Relaxed surfaces of SnSc4S8 (C2/m)

Miller indices refer to the conventional cell with roughly a = 12.7 Å, b = 3.7 Å, c = 12.8 Å, beta = 101.6°. A slab's termination, or an adsorbate's site, needn't be the most stable one. Unless it was free, the lattice is the bulk crystal's, which may come from another functional.

A (201) slab (16 S, 8 Sc and 2 Sn atoms), relaxed in r2SCAN:
26
Lattice="3.6627 0 0 -1.8313 15.472 0 0 0 24.3706" pbc="T T F"
S 0 1.748 7.556
S 1.831 7.819 8.274
S 0 14.074 8.65
Sc 1.831 3.001 8.736
Sc 0 9.164 9.257
S 0 4.718 9.354
Sn 0 0.123 9.517
S 1.831 10.971 9.703
Sc 1.831 6.291 10.302
S 1.831 1.486 10.696
Sc 0 12.493 10.727
S 0 7.809 11.307
S 1.831 13.955 11.706
S 1.831 5.199 12.665
S 0 11.345 13.063
Sc 0 6.661 13.643
S 0 2.196 13.675
Sc 1.831 12.863 14.068
S 1.831 8.183 14.668
Sn 1.831 3.56 14.854
S 0 14.436 15.017
Sc 0 9.99 15.113
Sc 0 0.681 15.635
S 0 5.08 15.721
S 1.831 11.335 16.096
S 1.831 1.934 16.815

A (001) slab (8 S, 4 Sc and 1 Sn atoms), relaxed in r2SCAN with the first 4 atoms held:
13
Lattice="3.6627 0 0 -1.8313 6.3199 0 0 0 25.7238" pbc="T T F"
S 0 5.715 12.106
Sc 1.831 4.093 12.835
S 0 2.423 13.59
Sc 1.831 0.752 14.315
S 0 3.418 7.462
Sc 1.831 2.004 8.347
S 0 0.179 8.768
Sc 0 4.862 9.576
S 1.831 3.262 10.437
S 1.831 5.417 15.04
S 1.831 1.617 16.753
Sn 1.831 6.249 17.459
S 0 5.04 18.574

A (102) slab (32 S, 16 Sc and 4 Sn atoms), relaxed in r2SCAN:
52
Lattice="3.6627 0 0 0 30.6703 0 0 0 22.7592" pbc="T T F"
S 1.831 20.954 7.172
S 1.831 28.738 7.239
S 1.831 9.523 7.29
S 1.831 25.233 7.339
S 1.831 17.538 7.406
S 1.831 1.57 7.487
S 1.831 6.042 7.527
S 1.831 13.001 7.473
Sn 0 19.373 7.627
Sc 0 11.348 7.743
Sc 0 26.938 7.68
Sc 0 30.596 7.717
Sc 0 7.7 7.768
Sn 1.831 24.875 9.84
Sc 1.831 17.13 9.932
Sc 1.831 1.962 10.006
Sc 1.831 5.624 10.011
Sc 1.831 13.46 9.951
S 0 15.299 9.958
S 0 0.174 10.141
S 0 3.805 10.09
S 0 18.925 10.113
S 0 23.154 10.064
S 0 26.678 10.136
S 0 7.447 10.201
S 0 11.654 10.176
S 1.831 5.981 12.646
S 1.831 13.252 12.584
S 1.831 17.459 12.558
S 1.831 24.732 12.618
S 1.831 28.898 12.624
S 1.831 1.753 12.695
Sc 0 19.282 12.748
S 1.831 21.101 12.669
Sc 0 7.776 12.827
S 1.831 9.607 12.801
Sc 0 11.446 12.808
Sc 0 22.944 12.753
Sn 0 0.031 12.919
Sc 1.831 13.558 15.017
Sc 1.831 17.206 14.991
Sc 1.831 24.98 15.042
Sn 1.831 5.533 15.132
Sc 1.831 28.638 15.079
S 0 18.864 15.232
S 0 11.905 15.286
S 0 23.336 15.272
S 0 7.368 15.353
S 0 30.343 15.421
S 0 15.383 15.469
S 0 26.838 15.52
S 0 3.952 15.587

A (203) slab (32 S, 16 Sc and 4 Sn atoms), relaxed in r2SCAN:
52
Lattice="3.6627 0 0 -1.8313 25.0404 0 0 0 27.1235" pbc="T T F"
S 0 1.185 7.482
S 0 4.674 7.551
Sc 1.831 2.811 7.851
Sc 1.831 6.423 8.258
S 0 8.088 8.264
S 0 15.663 8.421
S 0 12.243 8.583
Sn 1.831 14.065 8.814
S 0 20.327 9.396
S 0 23.781 9.744
Sc 1.831 21.957 9.95
Sc 0 0.573 9.952
S 1.831 2.367 10.26
S 1.831 6.335 10.714
Sc 0 8.155 10.804
S 1.831 9.967 11.027
Sc 0 11.777 11.124
S 1.831 13.577 11.307
S 1.831 17.894 11.713
Sn 0 19.637 11.842
S 1.831 21.367 12.359
S 0 0.523 12.561
Sc 1.831 2.245 12.858
S 0 4.059 13.127
Sc 1.831 5.873 13.244
S 0 7.637 13.376
S 0 11.938 13.747
Sc 1.831 13.702 13.879
S 0 15.517 13.996
Sc 1.831 17.33 14.266
S 0 19.052 14.562
S 0 23.249 14.764
Sn 1.831 24.979 15.281
S 1.831 1.682 15.41
S 1.831 5.998 15.817
Sc 0 7.799 16
S 1.831 9.608 16.097
Sc 0 11.42 16.319
S 1.831 13.24 16.41
S 1.831 17.209 16.864
Sc 0 19.003 17.172
Sc 0 22.659 17.174
S 1.831 20.835 17.38
S 1.831 24.289 17.727
Sn 1.831 5.511 18.31
S 0 7.332 18.541
S 0 3.912 18.703
S 0 11.488 18.859
Sc 1.831 13.152 18.866
Sc 1.831 16.764 19.272
S 0 14.901 19.573
S 0 18.39 19.642
